Relaxed surfaces of Mg3HRh4Hg2 (I4/mmm)

Miller indices refer to the conventional cell with roughly a = 3.1 Å, c = 30.8 Å. A slab's termination, or an adsorbate's site, needn't be the most stable one. Unless it was free, the lattice is the bulk crystal's, which may come from another functional.

A (001) slab (1 H, 2 Hg, 3 Mg and 4 Rh atoms), relaxed in r2SCAN:
10
Lattice="3.1445 0 0 0 3.1445 0 0 0 27.0467" pbc="T T F"
Hg 0 0 7.19
Rh 1.572 1.572 8.885
Mg 0 0 10.36
Rh 1.572 1.572 11.844
Mg 0 0 13.523
H 1.572 1.572 13.523
Rh 1.572 1.572 15.202
Mg 0 0 16.687
Rh 1.572 1.572 18.162
Hg 0 0 19.857

A (114) slab (5 H, 10 Hg, 15 Mg and 20 Rh atoms), relaxed in r2SCAN with the first 22 atoms held:
50
Lattice="4.4471 0 0 2.2235 15.6673 0 0 0 26.475" pbc="T T F"
H 2.224 12.512 11.105
Mg 4.447 12.512 11.105
Hg 2.224 5.788 11.434
Rh 2.224 14.121 11.582
Rh 4.447 7.438 11.923
Mg 4.447 15.544 12.003
Mg 2.224 8.848 12.34
Rh 4.447 1.286 12.42
Rh 4.447 10.271 12.761
Hg 2.224 2.936 12.909
Mg 2.224 11.88 13.238
H 4.447 11.88 13.238
Hg 4.447 5.157 13.566
Rh 4.447 13.49 13.714
Rh 2.224 6.807 14.055
Mg 2.224 14.913 14.135
Mg 4.447 8.216 14.472
Rh 2.224 0.655 14.552
Rh 2.224 9.64 14.893
Hg 4.447 2.305 15.041
H 2.224 11.249 15.37
Mg 4.447 11.249 15.37
Hg 2.224 7.353 7.028
Rh 4.447 8.654 7.959
Mg 2.224 10.191 8.036
H 4.447 13.305 8.432
Rh 4.447 11.575 8.623
Mg 2.224 13.152 8.961
Hg 4.447 6.298 9.326
Rh 4.447 14.672 9.507
Mg 4.447 0.497 9.802
Rh 2.224 8.1 9.788
Hg 4.447 3.475 10.203
Mg 4.447 9.508 10.307
Rh 2.224 1.832 10.422
Rh 2.224 10.912 10.643
Rh 2.224 12.849 15.833
Rh 4.447 6.262 16.053
Mg 4.447 14.253 16.168
Hg 2.224 4.618 16.272
Mg 2.224 7.597 16.674
Rh 2.224 15.661 16.687
Rh 4.447 9.089 16.968
Hg 2.224 1.796 17.149
Mg 2.224 10.609 17.514
Rh 4.447 12.186 17.852
H 4.447 10.456 18.043
Mg 2.224 13.569 18.439
Rh 4.447 15.107 18.516
Hg 4.447 0.74 19.447

A (114) slab (8 H, 16 Hg, 24 Mg and 32 Rh atoms), relaxed in r2SCAN with the first 20 atoms held:
80
Lattice="4.4471 0 0 2.2235 15.6673 0 0 0 32.8713" pbc="T T F"
Mg 4.447 8.216 14.472
Rh 2.224 0.655 14.552
Rh 2.224 9.64 14.893
Hg 4.447 2.305 15.041
H 2.224 11.249 15.37
Mg 4.447 11.249 15.37
Hg 2.224 4.526 15.698
Rh 2.224 12.859 15.846
Rh 4.447 6.176 16.187
Mg 4.447 14.282 16.267
Mg 2.224 7.585 16.604
Rh 4.447 0.024 16.685
Rh 4.447 9.009 17.025
Hg 2.224 1.674 17.173
Mg 2.224 10.618 17.502
H 4.447 10.618 17.502
Hg 4.447 3.895 17.83
Rh 4.447 12.228 17.978
Rh 2.224 5.545 18.319
Mg 2.224 13.651 18.399
Hg 2.224 7.349 7.04
Rh 4.447 8.631 8.008
Mg 2.224 10.17 8.071
H 4.447 13.277 8.467
Rh 4.447 11.549 8.661
Mg 2.224 13.123 8.984
Hg 4.447 6.261 9.344
Rh 4.447 14.646 9.538
Mg 4.447 0.464 9.758
Rh 2.224 8.068 9.797
Hg 4.447 3.44 10.196
Mg 4.447 9.484 10.36
Rh 2.224 1.783 10.482
Rh 2.224 10.9 10.668
Mg 4.447 12.502 11.144
H 2.224 12.469 11.237
Hg 2.224 5.69 11.384
Rh 2.224 14.107 11.573
Rh 4.447 7.376 11.953
Mg 4.447 15.474 12.065
Rh 4.447 1.315 12.309
Mg 2.224 8.815 12.342
Rh 4.447 10.262 12.817
Hg 2.224 2.986 12.923
H 4.447 11.883 13.238
Mg 2.224 11.878 13.265
Hg 4.447 5.108 13.569
Rh 4.447 13.479 13.747
Rh 2.224 6.782 14.03
Mg 2.224 14.94 14.116
Mg 4.447 6.927 18.755
Rh 4.447 15.085 18.841
Rh 2.224 8.388 19.125
Hg 4.447 1.092 19.303
H 2.224 9.985 19.633
Mg 4.447 9.989 19.606
Hg 2.224 3.214 19.949
Rh 2.224 11.605 20.054
Mg 4.447 13.052 20.529
Rh 4.447 4.885 20.562
Mg 2.224 6.393 20.806
Rh 2.224 14.492 20.919
Rh 4.447 7.761 21.298
Hg 2.224 0.51 21.487
H 4.447 9.398 21.634
Mg 2.224 9.365 21.728
Rh 4.447 10.968 22.203
Rh 2.224 4.418 22.389
Mg 2.224 12.383 22.511
Hg 4.447 2.76 22.675
Mg 4.447 5.736 23.114
Rh 4.447 13.799 23.075
Rh 2.224 7.221 23.333
Hg 2.224 15.606 23.528
Mg 4.447 8.744 23.887
Rh 2.224 10.319 24.21
H 2.224 8.59 24.404
Mg 4.447 11.698 24.8
Rh 2.224 13.237 24.863
Hg 4.447 14.519 25.831

A (110) slab (5 H, 10 Hg, 15 Mg and 20 Rh atoms), relaxed in r2SCAN:
50
Lattice="4.4471 0 0 -2.2235 15.0229 0 0 0 23.2341" pbc="T T F"
H 2.224 0 6.632
Hg 0 6.24 6.877
Hg 2.224 8.783 6.877
Mg 0 3.127 7.094
Mg 2.224 11.896 7.094
Mg 0 0 7.172
Rh 2.224 1.619 7.282
Rh 0 13.404 7.282
Rh 2.224 4.595 7.4
Rh 0 10.428 7.4
Rh 0 4.633 9.333
Rh 2.224 10.39 9.333
Mg 2.224 0 9.402
Rh 0 1.674 9.398
Hg 2.224 6.447 9.392
Hg 0 8.576 9.392
Rh 2.224 13.349 9.398
H 0 0 9.476
Mg 2.224 3.141 9.471
Mg 0 11.882 9.471
Mg 0 0 11.617
H 2.224 0 11.617
Rh 2.224 1.675 11.617
Mg 0 3.197 11.617
Rh 2.224 4.683 11.617
Hg 0 6.329 11.617
Hg 2.224 8.694 11.617
Rh 0 10.34 11.617
Mg 2.224 11.826 11.617
Rh 0 13.348 11.617
H 0 0 13.758
Mg 2.224 0 13.832
Rh 0 1.674 13.836
Mg 2.224 3.141 13.763
Hg 2.224 6.447 13.843
Hg 0 8.576 13.843
Mg 0 11.882 13.763
Rh 2.224 13.349 13.836
Rh 0 4.633 13.902
Rh 2.224 10.39 13.902
Rh 2.224 4.595 15.834
Rh 0 10.428 15.834
Rh 2.224 1.619 15.952
Rh 0 13.404 15.952
Mg 0 0 16.062
Mg 0 3.127 16.14
Mg 2.224 11.896 16.14
Hg 0 6.24 16.357
Hg 2.224 8.783 16.357
H 2.224 0 16.602

A (310) slab (11 H, 22 Hg, 33 Mg and 44 Rh atoms), relaxed in r2SCAN:
110
Lattice="9.9439 0 0 4.972 15.0229 0 0 0 24.2839" pbc="T T F"
H 5.012 0 6.945
Mg 10.2 3.211 7.205
Hg 10.434 6.437 7.211
Hg 5.462 8.586 7.211
Mg 5.228 11.812 7.205
Mg 0.2 0 7.268
H 2.316 0 7.534
Rh 4.837 1.675 7.472
Rh 9.809 13.348 7.472
Rh 4.681 4.335 7.553
Hg 6.935 6.05 7.61
Hg 11.907 8.973 7.61
Rh 9.653 10.688 7.553
Mg 6.872 0 8.085
Mg 7.003 3.123 8.058
Mg 11.975 11.9 8.058
Rh 2.069 1.587 8.196
Rh 7.041 13.436 8.196
Rh 2.162 4.567 8.336
Rh 7.134 10.456 8.336
Rh 8.974 1.669 8.977
Rh 8.998 4.692 8.951
Rh 4.026 10.331 8.951
Rh 13.946 13.354 8.977
H 8.919 0 9.132
Hg 3.927 6.555 9.106
Hg 8.899 8.468 9.106
Mg 3.95 0 9.307
Mg 3.892 3.002 9.474
Mg 8.864 12.021 9.474
Rh 5.872 4.657 9.996
Rh 10.844 10.366 9.996
Rh 6.028 1.678 10.122
Rh 11 13.345 10.122
Mg 1.024 0 10.151
H 6.027 0 10.21
Mg 10.906 3.139 10.161
Hg 10.937 6.386 10.234
Hg 5.965 8.637 10.234
Mg 5.934 11.884 10.161
Mg 8.036 0 11.029
Mg 7.988 3.246 10.999
Hg 7.895 6.3 10.967
Hg 2.923 8.723 10.967
Mg 12.96 11.777 10.999
Rh 2.911 4.66 11.227
Rh 7.883 10.363 11.227
H 2.978 0 11.301
Rh 2.905 1.664 11.373
Rh 7.877 13.359 11.373
H 0 0 12.142
Mg 4.972 0 12.142
Rh 9.944 1.684 12.142
Mg 4.972 3.223 12.142
Rh 9.944 4.638 12.142
Hg 4.972 6.301 12.142
Hg 9.944 8.722 12.142
Rh 4.972 10.385 12.142
Mg 9.944 11.8 12.142
Rh 4.972 13.339 12.142
Rh 7.039 1.664 12.911
Rh 12.011 13.359 12.911
H 6.966 0 12.983
Rh 7.033 4.66 13.057
Rh 12.005 10.363 13.057
Mg 1.908 0 13.255
Mg 1.956 3.246 13.285
Hg 11.993 6.3 13.317
Hg 7.021 8.723 13.317
Mg 6.928 11.777 13.285
Hg 8.951 6.386 14.05
Hg 3.979 8.637 14.05
H 3.917 0 14.074
Mg 8.919 0 14.133
Mg 8.982 3.139 14.123
Mg 4.01 11.884 14.123
Rh 3.916 1.678 14.162
Rh 8.888 13.345 14.162
Rh 4.072 4.657 14.288
Rh 9.044 10.366 14.288
Mg 6.052 3.002 14.81
Mg 11.024 12.021 14.81
Mg 5.994 0 14.977
H 1.025 0 15.152
Hg 6.017 6.555 15.178
Hg 10.989 8.468 15.178
Rh 0.97 1.669 15.307
Rh 10.889 4.692 15.333
Rh 5.917 10.331 15.333
Rh 5.942 13.354 15.307
Rh 7.782 4.567 15.948
Rh 12.754 10.456 15.948
Rh 7.875 1.587 16.088
Rh 12.847 13.436 16.088
Mg 3.072 0 16.199
Mg 2.941 3.123 16.226
Mg 7.913 11.9 16.226
Rh 5.263 4.335 16.731
Hg 3.008 6.05 16.674
Hg 7.98 8.973 16.674
Rh 10.235 10.688 16.731
H 7.628 0 16.75
Rh 5.106 1.675 16.812
Rh 10.078 13.348 16.812
Mg 9.743 0 17.016
Mg 9.688 3.211 17.079
Hg 9.454 6.437 17.073
Hg 4.482 8.586 17.073
Mg 4.716 11.812 17.079
H 4.932 0 17.339

A (112) slab (5 H, 10 Hg, 15 Mg and 20 Rh atoms), relaxed in r2SCAN with the first 18 atoms held:
50
Lattice="4.4471 0 0 0 15.1865 0 0 0 24.9987" pbc="T T F"
Rh 0 0.684 10.546
Mg 2.224 2.152 10.763
Rh 0 3.606 10.978
Hg 2.224 5.308 11.23
Hg 0 7.599 11.569
Rh 2.224 9.302 11.821
Mg 0 10.755 12.036
Rh 2.224 12.224 12.254
Mg 0 13.884 12.499
H 2.224 13.884 12.499
Rh 2.224 0.358 12.745
Mg 0 1.827 12.962
Rh 2.224 3.28 13.178
Hg 0 4.983 13.43
Hg 2.224 7.274 13.769
Rh 0 8.976 14.021
Mg 2.224 10.43 14.236
Rh 0 11.898 14.453
Hg 0 8.348 7.123
Mg 0 11.419 7.585
H 2.224 14.599 7.573
Rh 2.224 9.896 7.76
Rh 2.224 12.904 7.978
Mg 0 14.526 8.095
Rh 2.224 0.933 8.422
Hg 0 5.458 8.445
Mg 0 2.454 8.492
Rh 2.224 3.876 8.923
Hg 2.224 7.697 9.389
Rh 0 9.649 9.638
Mg 2.224 11.123 9.933
Rh 0 12.564 10.058
Mg 2.224 14.222 10.305
H 0 14.205 10.38
H 0 13.564 14.619
Mg 2.224 13.547 14.694
Rh 0 0.018 14.94
Mg 2.224 1.459 15.065
Rh 0 2.933 15.36
Hg 2.224 4.885 15.609
Rh 2.224 8.706 16.076
Mg 0 10.128 16.506
Hg 0 7.124 16.554
Rh 2.224 11.649 16.577
Mg 0 13.243 16.904
Rh 2.224 14.864 17.021
Rh 2.224 2.686 17.239
Mg 0 1.163 17.413
H 2.224 13.17 17.425
Hg 0 4.235 17.876

A (111) slab (10 H, 20 Hg, 30 Mg and 40 Rh atoms), relaxed in r2SCAN with the first 38 atoms held:
100
Lattice="4.4471 0 0 -2.2235 30.1279 0 0 0 25.2564" pbc="T T F"
Rh 0 10.034 10.623
Mg 2.224 11.499 10.732
Rh 0 12.98 10.841
H 0 14.654 10.965
Mg 2.224 14.654 10.965
Rh 0 16.328 11.089
Mg 2.224 17.808 11.199
Rh 0 19.274 11.307
Hg 2.224 20.99 11.434
Hg 0 23.3 11.605
Rh 2.224 25.016 11.732
Mg 0 26.481 11.84
Rh 2.224 27.962 11.95
Mg 0 29.636 12.074
H 2.224 29.636 12.074
Rh 0 1.182 12.198
Mg 2.224 2.662 12.307
Rh 0 4.128 12.416
Hg 2.224 5.844 12.543
Hg 0 8.154 12.714
Rh 2.224 9.87 12.841
Mg 0 11.335 12.949
Rh 2.224 12.816 13.059
Mg 0 14.49 13.183
H 2.224 14.49 13.183
Rh 2.224 16.164 13.306
Mg 0 17.644 13.416
Rh 2.224 19.11 13.524
Hg 0 20.826 13.651
Hg 2.224 23.136 13.822
Rh 0 24.852 13.949
Mg 2.224 26.317 14.058
Rh 0 27.798 14.167
H 0 29.472 14.291
Mg 2.224 29.472 14.291
Rh 2.224 1.018 14.415
Mg 0 2.498 14.525
Rh 2.224 3.963 14.633
Hg 0 23.727 7.109
H 2.224 30.002 7.125
Mg 0 26.824 7.351
Rh 2.224 25.314 7.635
Rh 2.224 28.334 7.636
Mg 0 29.958 7.635
Mg 2.224 2.972 7.792
Hg 2.224 6.098 7.834
Rh 0 1.45 7.864
Hg 0 8.576 8.02
Rh 0 4.415 8.212
H 2.224 14.852 8.2
Mg 0 11.671 8.451
Rh 2.224 10.176 8.593
Rh 2.224 13.188 8.712
Mg 0 14.811 8.735
Hg 0 20.939 8.66
Mg 0 17.944 8.914
Rh 2.224 16.423 8.951
Rh 2.224 19.393 9.235
Hg 2.224 23.234 9.418
Rh 0 25.208 9.53
Mg 2.224 26.694 9.715
Rh 0 28.14 9.735
H 0 29.8 9.944
Mg 2.224 29.805 9.864
Rh 2.224 1.343 9.975
Mg 0 2.792 10.155
Rh 2.224 4.292 10.151
Hg 0 6.084 10.356
Hg 2.224 8.238 10.497
Hg 0 5.759 14.759
Hg 2.224 7.913 14.901
Rh 0 9.706 15.106
Mg 2.224 11.206 15.101
Rh 0 12.655 15.282
H 0 14.326 15.312
Mg 2.224 14.32 15.392
Rh 0 15.985 15.522
Mg 2.224 17.431 15.541
Rh 0 18.918 15.726
Hg 2.224 20.891 15.839
Rh 2.224 24.733 16.022
Mg 0 26.181 16.342
Rh 2.224 27.702 16.306
Rh 0 0.809 16.545
Mg 0 29.314 16.521
Hg 0 23.187 16.597
Rh 0 3.821 16.664
Mg 2.224 2.326 16.805
Rh 2.224 9.583 17.044
H 2.224 29.273 17.056
Hg 2.224 5.421 17.236
Hg 0 7.899 17.423
Rh 2.224 12.548 17.392
Mg 0 11.025 17.464
Mg 0 14.167 17.622
Rh 2.224 15.791 17.621
Rh 2.224 18.811 17.622
Mg 0 17.301 17.905
H 2.224 14.124 18.132
Hg 0 20.398 18.147

A (103) slab (8 H, 16 Hg, 24 Mg and 32 Rh atoms), relaxed in r2SCAN with the first 34 atoms held:
80
Lattice="6.2891 0 0 -1.5723 15.746 0 0 0 26.3406" pbc="T T F"
Mg 0 2.076 11.118
Mg 3.145 2.076 11.118
Rh 0 12.731 11.167
Rh 3.145 12.731 11.167
Hg 1.572 7.8 11.267
Hg 4.717 7.8 11.267
H 0 14.333 11.67
H 3.145 14.333 11.67
Hg 0 5.12 12.073
Hg 3.145 5.12 12.073
Rh 1.572 0.189 12.173
Rh 4.717 0.189 12.173
Mg 1.572 10.844 12.223
Mg 4.717 10.844 12.223
Rh 1.572 3.007 13.058
Rh 4.717 3.007 13.058
Mg 1.572 13.862 13.17
Mg 4.717 13.862 13.17
Rh 0 8.971 13.283
Rh 3.145 8.971 13.283
Mg 0 1.134 14.118
Mg 3.145 1.134 14.118
Rh 0 11.79 14.168
Rh 3.145 11.79 14.168
Hg 1.572 6.858 14.267
Hg 4.717 6.858 14.267
H 0 13.391 14.67
H 3.145 13.391 14.67
Hg 0 4.178 15.073
Hg 3.145 4.178 15.073
Mg 1.572 9.902 15.223
Mg 4.717 9.902 15.223
Rh 0 14.993 15.173
Rh 3.145 14.993 15.173
Mg 4.717 15.54 7.412
Rh 0.207 10.869 7.625
Rh 2.938 10.868 7.626
Hg 4.717 8.799 8.085
Mg 3.144 2.831 8.217
Mg 0 2.858 8.248
Hg 1.572 8.497 8.229
H 0.414 15.336 8.156
H 2.731 15.337 8.154
Rh 0.077 13.629 8.262
Rh 3.068 13.63 8.262
Hg -0.013 5.932 8.764
Hg 3.161 5.945 8.756
Rh 1.587 0.975 9.134
Rh 4.702 0.975 9.134
Mg 4.717 11.821 9.245
Mg 1.572 11.827 9.44
Rh 1.584 3.979 10.002
Rh 4.705 3.977 10
Rh -0.005 9.88 10.243
Rh 3.151 9.883 10.243
Mg 1.572 14.803 10.15
Mg 4.717 14.761 10.183
Rh 1.578 2.098 16.098
Rh 4.711 2.095 16.097
Mg 4.717 12.921 16.19
Mg 1.572 12.963 16.157
Rh -0.012 7.999 16.338
Rh 3.156 8.001 16.341
Mg 0 0.151 16.901
Mg 3.144 0.157 17.096
Rh -0.015 11.003 17.207
Rh 3.159 11.003 17.207
Hg 1.585 6.046 17.577
Hg 4.7 6.034 17.584
Hg 0.001 3.481 18.111
Mg 1.572 9.12 18.093
Mg 4.717 9.147 18.124
Rh -0.077 14.095 18.079
Rh 3.221 14.094 18.079
H -0.414 12.388 18.185
H 3.558 12.387 18.187
Hg 3.144 3.179 18.256
Rh 1.365 1.109 18.716
Rh 4.924 1.11 18.715
Mg 1.572 12.184 18.928
